Relaxed surfaces of Cu18OBe (R3m)

Miller indices refer to the conventional cell with roughly a = 2.6 Å, c = 117.9 Å. A slab's termination, or an adsorbate's site, needn't be the most stable one. Unless it was free, the lattice is the bulk crystal's, which may come from another functional.

A (0001) slab with H added as an adsorbate (Be4Cu72HO4), relaxed in r2SCAN with the first 72 atoms held:
81
Lattice="5.1041 0 0 -2.5521 4.4203 0 0 0 51.882" pbc="T T F"
O 0 1.473 5.748
O 2.552 1.473 5.748
O -1.276 3.684 5.748
O 1.276 3.684 5.748
Be 1.276 0.737 5.777
Be 3.828 0.737 5.777
Be 0 2.947 5.777
Be 2.552 2.947 5.777
Cu 0 1.473 8.778
Cu 2.552 1.473 8.778
Cu -1.276 3.684 8.778
Cu 1.276 3.684 8.778
Cu 1.276 0.737 10.801
Cu 3.828 0.737 10.801
Cu 0 2.947 10.801
Cu 2.552 2.947 10.801
Cu 0 0 12.844
Cu 2.552 0 12.844
Cu -1.276 2.21 12.844
Cu 1.276 2.21 12.844
Cu 0 1.473 14.894
Cu 2.552 1.473 14.894
Cu -1.276 3.684 14.894
Cu 1.276 3.684 14.894
Cu 1.276 0.737 16.943
Cu 3.828 0.737 16.943
Cu 0 2.947 16.943
Cu 2.552 2.947 16.943
Cu 0 0 18.995
Cu 2.552 0 18.995
Cu -1.276 2.21 18.995
Cu 1.276 2.21 18.995
Cu 0 1.473 21.045
Cu 2.552 1.473 21.045
Cu -1.276 3.684 21.045
Cu 1.276 3.684 21.045
Cu 1.276 0.737 23.095
Cu 3.828 0.737 23.095
Cu 0 2.947 23.095
Cu 2.552 2.947 23.095
Cu 0 0 25.145
Cu 2.552 0 25.145
Cu -1.276 2.21 25.145
Cu 1.276 2.21 25.145
Cu 0 1.473 27.195
Cu 2.552 1.473 27.195
Cu -1.276 3.684 27.195
Cu 1.276 3.684 27.195
Cu 1.276 0.737 29.245
Cu 3.828 0.737 29.245
Cu 0 2.947 29.245
Cu 2.552 2.947 29.245
Cu 0 0 31.295
Cu 2.552 0 31.295
Cu -1.276 2.21 31.295
Cu 1.276 2.21 31.295
Cu 0 1.473 33.345
Cu 2.552 1.473 33.345
Cu -1.276 3.684 33.345
Cu 1.276 3.684 33.345
Cu 1.276 0.737 35.397
Cu 3.828 0.737 35.397
Cu 0 2.947 35.397
Cu 2.552 2.947 35.397
Cu 0 0 37.446
Cu 2.552 0 37.446
Cu -1.276 2.21 37.446
Cu 1.276 2.21 37.446
Cu 0 1.473 39.496
Cu 2.552 1.473 39.496
Cu -1.276 3.684 39.496
Cu 1.276 3.684 39.496
Cu 1.275 0.738 41.51
Cu 0.001 2.946 41.51
Cu 2.55 2.946 41.51
Cu 3.827 0.736 41.592
Cu 1.274 2.209 43.508
Cu 3.827 2.211 43.593
Cu -0.004 4.418 43.593
Cu 2.552 4.418 43.593
H -1.278 3.683 44.491

A (0001) slab with H added as an adsorbate (Be4Cu72HO4), relaxed in r2SCAN with the first 72 atoms held:
81
Lattice="5.1041 0 0 -2.5521 4.4203 0 0 0 51.882" pbc="T T F"
O 0 1.473 5.748
O 2.552 1.473 5.748
O -1.276 3.684 5.748
O 1.276 3.684 5.748
Be 1.276 0.737 5.777
Be 3.828 0.737 5.777
Be 0 2.947 5.777
Be 2.552 2.947 5.777
Cu 0 1.473 8.778
Cu 2.552 1.473 8.778
Cu -1.276 3.684 8.778
Cu 1.276 3.684 8.778
Cu 1.276 0.737 10.801
Cu 3.828 0.737 10.801
Cu 0 2.947 10.801
Cu 2.552 2.947 10.801
Cu 0 0 12.844
Cu 2.552 0 12.844
Cu -1.276 2.21 12.844
Cu 1.276 2.21 12.844
Cu 0 1.473 14.894
Cu 2.552 1.473 14.894
Cu -1.276 3.684 14.894
Cu 1.276 3.684 14.894
Cu 1.276 0.737 16.943
Cu 3.828 0.737 16.943
Cu 0 2.947 16.943
Cu 2.552 2.947 16.943
Cu 0 0 18.995
Cu 2.552 0 18.995
Cu -1.276 2.21 18.995
Cu 1.276 2.21 18.995
Cu 0 1.473 21.045
Cu 2.552 1.473 21.045
Cu -1.276 3.684 21.045
Cu 1.276 3.684 21.045
Cu 1.276 0.737 23.095
Cu 3.828 0.737 23.095
Cu 0 2.947 23.095
Cu 2.552 2.947 23.095
Cu 0 0 25.145
Cu 2.552 0 25.145
Cu -1.276 2.21 25.145
Cu 1.276 2.21 25.145
Cu 0 1.473 27.195
Cu 2.552 1.473 27.195
Cu -1.276 3.684 27.195
Cu 1.276 3.684 27.195
Cu 1.276 0.737 29.245
Cu 3.828 0.737 29.245
Cu 0 2.947 29.245
Cu 2.552 2.947 29.245
Cu 0 0 31.295
Cu 2.552 0 31.295
Cu -1.276 2.21 31.295
Cu 1.276 2.21 31.295
Cu 0 1.473 33.345
Cu 2.552 1.473 33.345
Cu -1.276 3.684 33.345
Cu 1.276 3.684 33.345
Cu 1.276 0.737 35.397
Cu 3.828 0.737 35.397
Cu 0 2.947 35.397
Cu 2.552 2.947 35.397
Cu 0 0 37.446
Cu 2.552 0 37.446
Cu -1.276 2.21 37.446
Cu 1.276 2.21 37.446
Cu 0 1.473 39.496
Cu 2.552 1.473 39.496
Cu -1.276 3.684 39.496
Cu 1.276 3.684 39.496
Cu 1.276 0.732 41.547
Cu 3.828 0.737 41.48
Cu -0.004 2.949 41.547
Cu 2.556 2.949 41.547
Cu 1.276 2.21 43.542
Cu 2.556 0.002 43.584
Cu 5.1 0.002 43.584
Cu 3.828 2.205 43.584
H 3.828 0.737 44.491

A (0001) slab with H added as an adsorbate (Be4Cu72HO4), relaxed in r2SCAN with the first 72 atoms held:
81
Lattice="5.1041 0 0 -2.5521 4.4203 0 0 0 51.882" pbc="T T F"
O 0 1.473 5.748
O 2.552 1.473 5.748
O -1.276 3.684 5.748
O 1.276 3.684 5.748
Be 1.276 0.737 5.777
Be 3.828 0.737 5.777
Be 0 2.947 5.777
Be 2.552 2.947 5.777
Cu 0 1.473 8.778
Cu 2.552 1.473 8.778
Cu -1.276 3.684 8.778
Cu 1.276 3.684 8.778
Cu 1.276 0.737 10.801
Cu 3.828 0.737 10.801
Cu 0 2.947 10.801
Cu 2.552 2.947 10.801
Cu 0 0 12.844
Cu 2.552 0 12.844
Cu -1.276 2.21 12.844
Cu 1.276 2.21 12.844
Cu 0 1.473 14.894
Cu 2.552 1.473 14.894
Cu -1.276 3.684 14.894
Cu 1.276 3.684 14.894
Cu 1.276 0.737 16.943
Cu 3.828 0.737 16.943
Cu 0 2.947 16.943
Cu 2.552 2.947 16.943
Cu 0 0 18.995
Cu 2.552 0 18.995
Cu -1.276 2.21 18.995
Cu 1.276 2.21 18.995
Cu 0 1.473 21.045
Cu 2.552 1.473 21.045
Cu -1.276 3.684 21.045
Cu 1.276 3.684 21.045
Cu 1.276 0.737 23.095
Cu 3.828 0.737 23.095
Cu 0 2.947 23.095
Cu 2.552 2.947 23.095
Cu 0 0 25.145
Cu 2.552 0 25.145
Cu -1.276 2.21 25.145
Cu 1.276 2.21 25.145
Cu 0 1.473 27.195
Cu 2.552 1.473 27.195
Cu -1.276 3.684 27.195
Cu 1.276 3.684 27.195
Cu 1.276 0.737 29.245
Cu 3.828 0.737 29.245
Cu 0 2.947 29.245
Cu 2.552 2.947 29.245
Cu 0 0 31.295
Cu 2.552 0 31.295
Cu -1.276 2.21 31.295
Cu 1.276 2.21 31.295
Cu 0 1.473 33.345
Cu 2.552 1.473 33.345
Cu -1.276 3.684 33.345
Cu 1.276 3.684 33.345
Cu 1.276 0.737 35.397
Cu 3.828 0.737 35.397
Cu 0 2.947 35.397
Cu 2.552 2.947 35.397
Cu 0 0 37.446
Cu 2.552 0 37.446
Cu -1.276 2.21 37.446
Cu 1.276 2.21 37.446
Cu 0 1.473 39.496
Cu 2.552 1.473 39.496
Cu -1.276 3.684 39.496
Cu 1.276 3.684 39.496
Cu 1.277 0.737 41.531
Cu 3.827 0.737 41.531
Cu 0 2.947 41.545
Cu 2.552 2.945 41.531
Cu 0 0 43.577
Cu 2.552 0.001 43.568
Cu 1.277 2.21 43.568
Cu 3.827 2.21 43.568
H 0 0 45.076

A (0001) slab with Cl added as an adsorbate (Be4ClCu72O4), relaxed in r2SCAN with the first 72 atoms held:
81
Lattice="5.1041 0 0 -2.5521 4.4203 0 0 0 51.882" pbc="T T F"
O 0 1.473 5.748
O 2.552 1.473 5.748
O -1.276 3.684 5.748
O 1.276 3.684 5.748
Be 1.276 0.737 5.777
Be 3.828 0.737 5.777
Be 0 2.947 5.777
Be 2.552 2.947 5.777
Cu 0 1.473 8.778
Cu 2.552 1.473 8.778
Cu -1.276 3.684 8.778
Cu 1.276 3.684 8.778
Cu 1.276 0.737 10.801
Cu 3.828 0.737 10.801
Cu 0 2.947 10.801
Cu 2.552 2.947 10.801
Cu 0 0 12.844
Cu 2.552 0 12.844
Cu -1.276 2.21 12.844
Cu 1.276 2.21 12.844
Cu 0 1.473 14.894
Cu 2.552 1.473 14.894
Cu -1.276 3.684 14.894
Cu 1.276 3.684 14.894
Cu 1.276 0.737 16.943
Cu 3.828 0.737 16.943
Cu 0 2.947 16.943
Cu 2.552 2.947 16.943
Cu 0 0 18.995
Cu 2.552 0 18.995
Cu -1.276 2.21 18.995
Cu 1.276 2.21 18.995
Cu 0 1.473 21.045
Cu 2.552 1.473 21.045
Cu -1.276 3.684 21.045
Cu 1.276 3.684 21.045
Cu 1.276 0.737 23.095
Cu 3.828 0.737 23.095
Cu 0 2.947 23.095
Cu 2.552 2.947 23.095
Cu 0 0 25.145
Cu 2.552 0 25.145
Cu -1.276 2.21 25.145
Cu 1.276 2.21 25.145
Cu 0 1.473 27.195
Cu 2.552 1.473 27.195
Cu -1.276 3.684 27.195
Cu 1.276 3.684 27.195
Cu 1.276 0.737 29.245
Cu 3.828 0.737 29.245
Cu 0 2.947 29.245
Cu 2.552 2.947 29.245
Cu 0 0 31.295
Cu 2.552 0 31.295
Cu -1.276 2.21 31.295
Cu 1.276 2.21 31.295
Cu 0 1.473 33.345
Cu 2.552 1.473 33.345
Cu -1.276 3.684 33.345
Cu 1.276 3.684 33.345
Cu 1.276 0.737 35.397
Cu 3.828 0.737 35.397
Cu 0 2.947 35.397
Cu 2.552 2.947 35.397
Cu 0 0 37.446
Cu 2.552 0 37.446
Cu -1.276 2.21 37.446
Cu 1.276 2.21 37.446
Cu 0 1.473 39.496
Cu 2.552 1.473 39.496
Cu -1.276 3.684 39.496
Cu 1.276 3.684 39.496
Cu 3.828 0.727 41.519
Cu 0.008 2.951 41.519
Cu 2.544 2.952 41.519
Cu 1.276 0.737 41.599
Cu -1.276 2.21 43.467
Cu 0.019 0.011 43.593
Cu 2.532 0.011 43.593
Cu 1.276 2.188 43.593
Cl 1.276 3.684 45.425

A (0001) slab with Cl added as an adsorbate (Be4ClCu72O4), relaxed in r2SCAN with the first 72 atoms held:
81
Lattice="5.1041 0 0 -2.5521 4.4203 0 0 0 51.882" pbc="T T F"
O 0 1.473 5.748
O 2.552 1.473 5.748
O -1.276 3.684 5.748
O 1.276 3.684 5.748
Be 1.276 0.737 5.777
Be 3.828 0.737 5.777
Be 0 2.947 5.777
Be 2.552 2.947 5.777
Cu 0 1.473 8.778
Cu 2.552 1.473 8.778
Cu -1.276 3.684 8.778
Cu 1.276 3.684 8.778
Cu 1.276 0.737 10.801
Cu 3.828 0.737 10.801
Cu 0 2.947 10.801
Cu 2.552 2.947 10.801
Cu 0 0 12.844
Cu 2.552 0 12.844
Cu -1.276 2.21 12.844
Cu 1.276 2.21 12.844
Cu 0 1.473 14.894
Cu 2.552 1.473 14.894
Cu -1.276 3.684 14.894
Cu 1.276 3.684 14.894
Cu 1.276 0.737 16.943
Cu 3.828 0.737 16.943
Cu 0 2.947 16.943
Cu 2.552 2.947 16.943
Cu 0 0 18.995
Cu 2.552 0 18.995
Cu -1.276 2.21 18.995
Cu 1.276 2.21 18.995
Cu 0 1.473 21.045
Cu 2.552 1.473 21.045
Cu -1.276 3.684 21.045
Cu 1.276 3.684 21.045
Cu 1.276 0.737 23.095
Cu 3.828 0.737 23.095
Cu 0 2.947 23.095
Cu 2.552 2.947 23.095
Cu 0 0 25.145
Cu 2.552 0 25.145
Cu -1.276 2.21 25.145
Cu 1.276 2.21 25.145
Cu 0 1.473 27.195
Cu 2.552 1.473 27.195
Cu -1.276 3.684 27.195
Cu 1.276 3.684 27.195
Cu 1.276 0.737 29.245
Cu 3.828 0.737 29.245
Cu 0 2.947 29.245
Cu 2.552 2.947 29.245
Cu 0 0 31.295
Cu 2.552 0 31.295
Cu -1.276 2.21 31.295
Cu 1.276 2.21 31.295
Cu 0 1.473 33.345
Cu 2.552 1.473 33.345
Cu -1.276 3.684 33.345
Cu 1.276 3.684 33.345
Cu 1.276 0.737 35.397
Cu 3.828 0.737 35.397
Cu 0 2.947 35.397
Cu 2.552 2.947 35.397
Cu 0 0 37.446
Cu 2.552 0 37.446
Cu -1.276 2.21 37.446
Cu 1.276 2.21 37.446
Cu 0 1.473 39.496
Cu 2.552 1.473 39.496
Cu -1.276 3.684 39.496
Cu 1.276 3.684 39.496
Cu 1.276 0.737 41.515
Cu 3.828 0.724 41.549
Cu 0.011 2.953 41.549
Cu 2.541 2.953 41.549
Cu -1.276 2.21 43.499
Cu 1.276 2.23 43.586
Cu 0.017 4.411 43.586
Cu 2.535 4.411 43.586
Cl 1.276 0.737 45.426

A (0001) slab with Cl added as an adsorbate (Be4ClCu72O4), relaxed in r2SCAN with the first 72 atoms held:
81
Lattice="5.1041 0 0 -2.5521 4.4203 0 0 0 51.882" pbc="T T F"
O 0 1.473 5.748
O 2.552 1.473 5.748
O -1.276 3.684 5.748
O 1.276 3.684 5.748
Be 1.276 0.737 5.777
Be 3.828 0.737 5.777
Be 0 2.947 5.777
Be 2.552 2.947 5.777
Cu 0 1.473 8.778
Cu 2.552 1.473 8.778
Cu -1.276 3.684 8.778
Cu 1.276 3.684 8.778
Cu 1.276 0.737 10.801
Cu 3.828 0.737 10.801
Cu 0 2.947 10.801
Cu 2.552 2.947 10.801
Cu 0 0 12.844
Cu 2.552 0 12.844
Cu -1.276 2.21 12.844
Cu 1.276 2.21 12.844
Cu 0 1.473 14.894
Cu 2.552 1.473 14.894
Cu -1.276 3.684 14.894
Cu 1.276 3.684 14.894
Cu 1.276 0.737 16.943
Cu 3.828 0.737 16.943
Cu 0 2.947 16.943
Cu 2.552 2.947 16.943
Cu 0 0 18.995
Cu 2.552 0 18.995
Cu -1.276 2.21 18.995
Cu 1.276 2.21 18.995
Cu 0 1.473 21.045
Cu 2.552 1.473 21.045
Cu -1.276 3.684 21.045
Cu 1.276 3.684 21.045
Cu 1.276 0.737 23.095
Cu 3.828 0.737 23.095
Cu 0 2.947 23.095
Cu 2.552 2.947 23.095
Cu 0 0 25.145
Cu 2.552 0 25.145
Cu -1.276 2.21 25.145
Cu 1.276 2.21 25.145
Cu 0 1.473 27.195
Cu 2.552 1.473 27.195
Cu -1.276 3.684 27.195
Cu 1.276 3.684 27.195
Cu 1.276 0.737 29.245
Cu 3.828 0.737 29.245
Cu 0 2.947 29.245
Cu 2.552 2.947 29.245
Cu 0 0 31.295
Cu 2.552 0 31.295
Cu -1.276 2.21 31.295
Cu 1.276 2.21 31.295
Cu 0 1.473 33.345
Cu 2.552 1.473 33.345
Cu -1.276 3.684 33.345
Cu 1.276 3.684 33.345
Cu 1.276 0.737 35.397
Cu 3.828 0.737 35.397
Cu 0 2.947 35.397
Cu 2.552 2.947 35.397
Cu 0 0 37.446
Cu 2.552 0 37.446
Cu -1.276 2.21 37.446
Cu 1.276 2.21 37.446
Cu 0 1.473 39.496
Cu 2.552 1.473 39.496
Cu -1.276 3.684 39.496
Cu 1.276 3.684 39.496
Cu 1.273 0.735 41.537
Cu 3.831 0.735 41.537
Cu 0 2.947 41.54
Cu 2.552 2.95 41.537
Cu 0 0 43.582
Cu 2.552 0.001 43.551
Cu 1.277 2.21 43.551
Cu 3.828 2.21 43.551
Cl 0 0 45.734
